Relaxed crystal structures

NaPm3Se4 (Pm-3m), relaxed in r2SCAN+rVV10:
{"group": "Pm-3m", "cell": {"a": 5.892}, "sites": [["Na", "1a", 0, 0, 0], ["Pm", "3c", 0, 0.5, 0.5], ["Se", "1b", 0.5, 0.5, 0.5], ["Se", "3d", 0.5, 0, 0]]}

Na2ZnSe2 (Ibam), relaxed in r2SCAN+rVV10:
{"group": "Ibam", "cell": {"a": 6.547, "b": 11.66, "c": 6.029}, "sites": [["Na", "8j", 0.1621, 0.3614, 0], ["Zn", "4a", 0, 0, 0.25], ["Se", "8j", 0.2169, 0.1159, 0]]}

Na2CdSe2 (Ibam), relaxed in r2SCAN+rVV10:
{"group": "Ibam", "cell": {"a": 7.1, "b": 11.372, "c": 6.319}, "sites": [["Na", "8j", 0.1433, 0.3641, 0], ["Cd", "4a", 0, 0, 0.25], ["Se", "8j", 0.2354, 0.1198, 0]]}

Na2BeSe2 (Ibam), relaxed in r2SCAN+rVV10:
{"group": "Ibam", "cell": {"a": 6.157, "b": 11.636, "c": 5.765}, "sites": [["Na", "8j", 0.1726, 0.3574, 0], ["Be", "4a", 0, 0, 0.25], ["Se", "8j", 0.1979, 0.1082, 0]]}

Na3GeSe3 (P21/c), relaxed in r2SCAN+rVV10:
{"group": "P2_1/c", "cell": {"a": 8.348, "b": 11.804, "c": 8.147, "beta": 119.56}, "sites": [["Na", "4e", 0.0032, 0.1631, 0.0217], ["Na", "4e", 0.2317, 0.0636, 0.5176], ["Na", "4e", 0.4655, 0.7234, 0.2084], ["Ge", "4e", 0.3405, 0.0091, 0.9634], ["Se", "4e", 0.1603, 0.6212, 0.2243], ["Se", "4e", 0.2517, 0.198, 0.8662], ["Se", "4e", 0.3331, 0.5318, 0.7417]]}

Na3AsSe3 (P213), relaxed in r2SCAN+rVV10:
{"group": "P2_13", "cell": {"a": 8.794}, "sites": [["Na", "4a", 0.5731, 0.5731, 0.5731], ["Na", "4a", 0.8327, 0.8327, 0.8327], ["Na", "4a", 0.0646, 0.0646, 0.0646], ["As", "4a", 0.2795, 0.2795, 0.2795], ["Se", "12b", 0.02, 0.2494, 0.3618]]}

NaYSe2 (R-3m), relaxed in r2SCAN+rVV10:
{"group": "R-3m", "cell": {"a": 4.111, "c": 20.582}, "sites": [["Na", "3a", 0, 0, 0], ["Y", "3b", 0, 0, 0.5], ["Se", "6c", 0, 0, 0.2446]]}

Na2Sn2Se3 (I213), relaxed in r2SCAN+rVV10:
{"group": "I2_13", "cell": {"a": 9.039}, "sites": [["Na", "8a", 0.0613, 0.0613, 0.0613], ["Sn", "8a", 0.2925, 0.2925, 0.2925], ["Se", "12b", 0.3578, 0, 0.25]]}

Na2Sn2Se3 (P21/c), relaxed in r2SCAN+rVV10:
{"group": "P2_1/n", "cell": {"a": 13.4, "b": 11.978, "c": 4.728, "beta": 89.8}, "sites": [["Na", "4e", 0.8955, 0.454, 0.7715], ["Na", "4e", 0.6698, 0.544, 0.3247], ["Sn", "4e", 0.0157, 0.1821, 0.6805], ["Sn", "4e", 0.2415, 0.2941, 0.1875], ["Se", "4e", 0.1592, 0.0975, 0.3068], ["Se", "4e", 0.1101, 0.3768, 0.7814], ["Se", "4e", 0.8853, 0.2814, 0.3168]]}

Na2Sn2Se3 (I213), relaxed in r2SCANh:
{"group": "I2_13", "cell": {"a": 9.173}, "sites": [["Na", "8a", 0.0566, 0.0566, 0.0566], ["Sn", "8a", 0.2859, 0.2859, 0.2859], ["Se", "12b", 0.3525, 0, 0.25]]}
